Relaxed crystal structures

BaV3O8 (P21/m), relaxed in r2SCAN+U+rVV10:
{"group": "P2_1/m", "cell": {"a": 7.388, "b": 5.533, "c": 8.117, "beta": 107.05}, "sites": [["Ba", "2e", 0.2125, 0.25, 0.4061], ["V", "2e", 0.0757, 0.25, 0.8663], ["V", "2e", 0.5856, 0.25, 0.8178], ["V", "2e", 0.7025, 0.25, 0.2827], ["O", "2e", 0.1756, 0.25, 0.0735], ["O", "2e", 0.5619, 0.25, 0.0122], ["O", "2e", 0.8231, 0.25, 0.82], ["O", "2e", 0.8263, 0.25, 0.4876], ["O", "4f", 0.1362, 0.5024, 0.7734], ["O", "4f", 0.479, 0.0033, 0.6966]]}

Ga2VO4 (Imma), relaxed in r2SCAN+U+rVV10:
{"group": "Imma", "cell": {"a": 5.733, "b": 6.024, "c": 8.4}, "sites": [["Ga", "4a", 0, 0, 0], ["Ga", "4e", 0, 0.25, 0.6356], ["V", "4c", 0.25, 0.25, 0.25], ["O", "8h", 0, -0.0022, 0.2333], ["O", "8i", 0.236, 0.25, 0.9995]]}

Ga2VO4 (Imma), relaxed in r2SCANh:
{"group": "Imma", "cell": {"a": 5.725, "b": 6.018, "c": 8.386}, "sites": [["Ga", "4a", 0, 0, 0], ["Ga", "4e", 0, 0.25, 0.6355], ["V", "4c", 0.25, 0.25, 0.25], ["O", "8h", 0, -0.0025, 0.2332], ["O", "8i", 0.2359, 0.25, 0.9993]]}

CrVO4 (Cmcm), relaxed in r2SCAN+U+rVV10:
{"group": "Cmcm", "cell": {"a": 5.566, "b": 8.187, "c": 5.977}, "sites": [["Cr", "4a", 0, 0, 0], ["V", "4c", 0, 0.3576, 0.25], ["O", "8f", 0, 0.2378, 0.0272], ["O", "8g", 0.2352, 0.9809, 0.25]]}

GaVO4 (Cmcm), relaxed in r2SCAN+U+rVV10:
{"group": "Cmcm", "cell": {"a": 5.572, "b": 8.139, "c": 5.985}, "sites": [["Ga", "4a", 0, 0, 0], ["V", "4c", 0, 0.3593, 0.25], ["O", "8f", 0, 0.2394, 0.0273], ["O", "8g", 0.2339, 0.9814, 0.25]]}

Ti2V4O9 (P-3c1), relaxed in r2SCAN+U+rVV10:
{"group": "P-3c1", "cell": {"a": 5.056, "c": 13.853}, "sites": [["Ti", "4c", 0, 0, 0.1473], ["V", "4d", "1/3", "2/3", 0.01], ["V", "4d", "1/3", "2/3", 0.318], ["O", "6f", 0.2986, 0, 0.25], ["O", "12g", 0.0217, 0.3454, 0.9143]]}

Ti2V4O9 (C2/c), relaxed in r2SCAN+U+rVV10:
{"group": "C2/c", "cell": {"a": 8.681, "b": 5.077, "c": 14.011, "beta": 90.22}, "sites": [["Ti", "8f", 0.1668, 0.0002, 0.023], ["V", "8f", 0.0019, 0.4961, 0.6547], ["V", "8f", 0.1698, 0.0018, 0.8169], ["O", "4e", 0, 0.8241, 0.25], ["O", "8f", 0.0112, 0.1404, 0.4203], ["O", "8f", 0.1588, 0.3522, 0.2524], ["O", "8f", 0.1736, 0.3051, 0.9212], ["O", "8f", 0.1863, 0.337, 0.5791]]}

Mg2Sc2Ti2O9 (P-3c1), relaxed in r2SCAN+U+rVV10:
{"group": "P-3c1", "cell": {"a": 5.162, "c": 13.925}, "sites": [["Ti", "4c", 0, 0, 0.1409], ["Mg", "4d", "1/3", "2/3", 0.0219], ["Sc", "4d", "1/3", "2/3", 0.3134], ["O", "6f", 0.2885, 0, 0.25], ["O", "12g", 0.0317, 0.3436, 0.9145]]}

Lu2V2O7 (Fd-3m), relaxed in r2SCAN+U+rVV10:
{"group": "Fd-3m", "origin": 2, "cell": {"a": 9.879}, "sites": [["Lu", "16c", 0, 0, 0], ["V", "16d", 0.5, 0.5, 0.5], ["O", "8a", 0.125, 0.125, 0.125], ["O", "48f", 0.4176, 0.125, 0.125]]}
